Relaxed structures from a DFT study of these cases:
- W in place of one Rh atom 0.5 Å below the Si-terminated MnP-type RhSi(011) surface; axes b < a < c
- W in place of one Rh atom 0.8 Å below the Si-terminated MnP-type RhSi(011) surface; axes b < a < c
- W in place of one Rh atom 3.3 Å below the Si-terminated MnP-type RhSi(011) surface; axes b < a < c

They can include metastable forms, forms that only their symmetry keeps from distorting, and reference structures, such as a clean host or a free molecule. Many lattices were held, and may come from another functional. Learned potentials proposed many of the starting structures, and made any amorphous part.

A slab (31 Rh, 32 Si and 1 W atoms), relaxed in rev-vdW-DF2 with the first 20 atoms held:
64
Lattice="9.0261 0 0 -2.1576 8.7645 0 0 0 23.6" pbc="T T F"
Si 0.008 1.305 5.5
Si 6.682 4.062 5.5
Si 3.442 5.688 5.5
Si 1.09 8.444 5.5
Rh -0.078 3.615 6.226
Rh 4.418 3.594 6.226
Rh -1.174 7.976 6.226
Rh 3.356 7.998 6.226
Rh 2.271 1.739 6.491
Rh 6.801 1.761 6.491
Rh 1.209 6.143 6.491
Rh 5.705 6.121 6.491
Si 4.537 1.292 7.217
Si 2.185 4.05 7.217
Si -1.054 5.675 7.217
Si 5.619 8.432 7.217
Si 1.077 0.468 8.293
Si 7.751 3.225 8.293
Si 4.511 4.85 8.293
Si 2.159 7.607 8.293
Rh 5.5 2.73 9.047
Rh 1.013 2.773 9.048
Rh -0.085 7.108 9.057
Rh 4.444 7.154 9.054
Rh 3.341 0.876 9.281
Rh 7.897 0.921 9.269
Rh 2.31 5.297 9.293
Rh 6.785 5.257 9.282
Si 5.625 0.449 10.008
Si 3.27 3.178 10.013
Si 0.037 4.825 10.009
Si 6.704 7.573 9.985
Si -0.182 2.373 11.103
Si 5.596 4.003 11.095
Si 3.22 6.764 11.105
Si -0.002 8.392 11.104
Rh 2.075 1.936 11.845
Rh 6.575 1.9 11.795
Rh 0.961 6.293 11.828
Rh 5.497 6.329 11.793
Rh 4.404 0.062 12.046
Rh 8.952 0.08 12.006
Rh 7.844 4.431 12.049
Rh 3.372 4.455 12.037
Si 1.106 3.988 12.784
Si -1.278 6.748 12.793
Si 4.528 8.384 12.785
Si 4.392 2.399 12.879
Si 4.352 5.833 13.898
Si 0.954 1.405 13.965
Si 6.75 3.055 13.954
Si 1.202 7.521 13.968
Rh 7.736 0.889 14.551
Rh 3.281 1.087 14.583
Rh 2.103 5.317 14.554
Rh 6.665 5.407 14.622
Rh -0.052 3.516 14.78
Rh -1.058 7.907 14.823
Rh 3.419 7.886 14.813
W 4.579 3.592 15.071
Si -0.095 5.821 15.335
Si 2.176 3.067 15.415
Si 5.685 7.42 15.373
Si 5.552 1.407 15.455

A slab (31 Rh, 32 Si and 1 W atoms), relaxed in rev-vdW-DF2 with the first 20 atoms held:
64
Lattice="9.0261 0 0 -2.1576 8.7645 0 0 0 23.6" pbc="T T F"
Si 0.008 1.305 5.5
Si 6.682 4.062 5.5
Si 3.442 5.688 5.5
Si 1.09 8.444 5.5
Rh -0.078 3.615 6.226
Rh 4.418 3.594 6.226
Rh -1.174 7.976 6.226
Rh 3.356 7.998 6.226
Rh 2.271 1.739 6.491
Rh 6.801 1.761 6.491
Rh 1.209 6.143 6.491
Rh 5.705 6.121 6.491
Si 4.537 1.292 7.217
Si 2.185 4.05 7.217
Si -1.054 5.675 7.217
Si 5.619 8.432 7.217
Si 1.077 0.468 8.293
Si 7.751 3.225 8.293
Si 4.511 4.85 8.293
Si 2.159 7.607 8.293
Rh 4.448 7.155 9.049
Rh 5.5 2.729 9.056
Rh 1.012 2.77 9.056
Rh -0.083 7.111 9.067
Rh 3.344 0.875 9.277
Rh 7.895 0.92 9.282
Rh 2.308 5.302 9.288
Rh 6.776 5.261 9.259
Si 5.625 0.446 10.007
Si 3.261 3.182 10.003
Si 0.033 4.833 10
Si 6.711 7.573 9.99
Si -0.212 2.377 11.098
Si 5.575 4.004 11.099
Si 3.222 6.763 11.103
Si 0.001 8.372 11.115
Rh 2.063 1.933 11.815
Rh 6.555 1.917 11.831
Rh 5.505 6.32 11.769
Rh 0.965 6.283 11.86
Rh 4.409 0.052 12.035
Rh 8.954 0.08 12.017
Rh 7.818 4.451 12.008
Rh 3.34 4.475 12.054
Si 4.325 2.359 12.799
Si 1.036 3.942 12.762
Si -1.285 6.745 12.831
Si 4.538 8.366 12.77
Si 4.505 5.769 13.922
Si 0.949 1.45 13.979
Si 6.843 3.127 13.989
Si 1.145 7.513 14.002
Rh 7.701 0.928 14.551
Rh 3.286 1.053 14.572
W 2.166 5.328 14.557
Rh 6.766 5.42 14.638
Rh 4.55 3.522 14.838
Rh 3.447 7.839 14.791
Rh -1.108 7.982 14.838
Rh 0.054 3.52 14.884
Si 5.52 1.412 15.322
Si -0.065 5.897 15.411
Si 5.695 7.444 15.378
Si 2.299 2.989 15.507

A slab (31 Rh, 32 Si and 1 W atoms), relaxed in rev-vdW-DF2 with the first 20 atoms held:
64
Lattice="9.0261 0 0 -2.1576 8.7645 0 0 0 23.6" pbc="T T F"
Si 0.008 1.305 5.5
Si 6.682 4.062 5.5
Si 3.442 5.688 5.5
Si 1.09 8.444 5.5
Rh -0.078 3.615 6.226
Rh 4.418 3.594 6.226
Rh -1.174 7.976 6.226
Rh 3.356 7.998 6.226
Rh 2.271 1.739 6.491
Rh 6.801 1.761 6.491
Rh 1.209 6.143 6.491
Rh 5.705 6.121 6.491
Si 4.537 1.292 7.217
Si 2.185 4.05 7.217
Si -1.054 5.675 7.217
Si 5.619 8.432 7.217
Si 1.077 0.468 8.293
Si 7.751 3.225 8.293
Si 4.511 4.85 8.293
Si 2.159 7.607 8.293
Rh -0.103 7.113 9.028
Rh 4.464 7.146 9.023
Rh 5.499 2.731 9.065
Rh 1.02 2.772 9.058
Rh 3.357 0.867 9.315
Rh 7.896 0.931 9.282
Rh 2.299 5.318 9.26
Rh 6.78 5.255 9.271
Si 5.644 0.427 10.036
Si 3.263 3.201 10.001
Si 0.043 4.832 10.009
Si 6.687 7.566 9.998
Si -0.196 2.383 11.115
Si 5.6 4.012 11.099
Si 3.269 6.794 11.103
Si -0.054 8.397 11.058
Rh 6.548 1.934 11.848
Rh 2.082 1.952 11.842
Rh 0.945 6.311 11.804
Rh 5.546 6.29 11.836
Rh 8.959 0.09 12.028
Rh 7.864 4.428 12.034
Rh 3.327 4.501 12.017
W 4.339 0.054 12.17
Si 4.337 2.486 12.808
Si 1.088 4.017 12.828
Si -1.252 6.735 12.803
Si 4.566 8.343 12.758
Si 0.951 1.398 13.974
Si 6.814 3.11 13.979
Si 4.379 5.732 13.972
Si 1.179 7.39 14.047
Rh 7.718 0.898 14.56
Rh 3.292 1.004 14.55
Rh 6.727 5.413 14.588
Rh 2.138 5.258 14.671
Rh 3.396 7.862 14.778
Rh 0 3.478 14.865
Rh 4.544 3.5 14.912
Rh -1.054 7.902 14.85
Si 5.536 1.406 15.328
Si 5.692 7.419 15.303
Si 2.267 3.011 15.388
Si -0.095 5.781 15.426
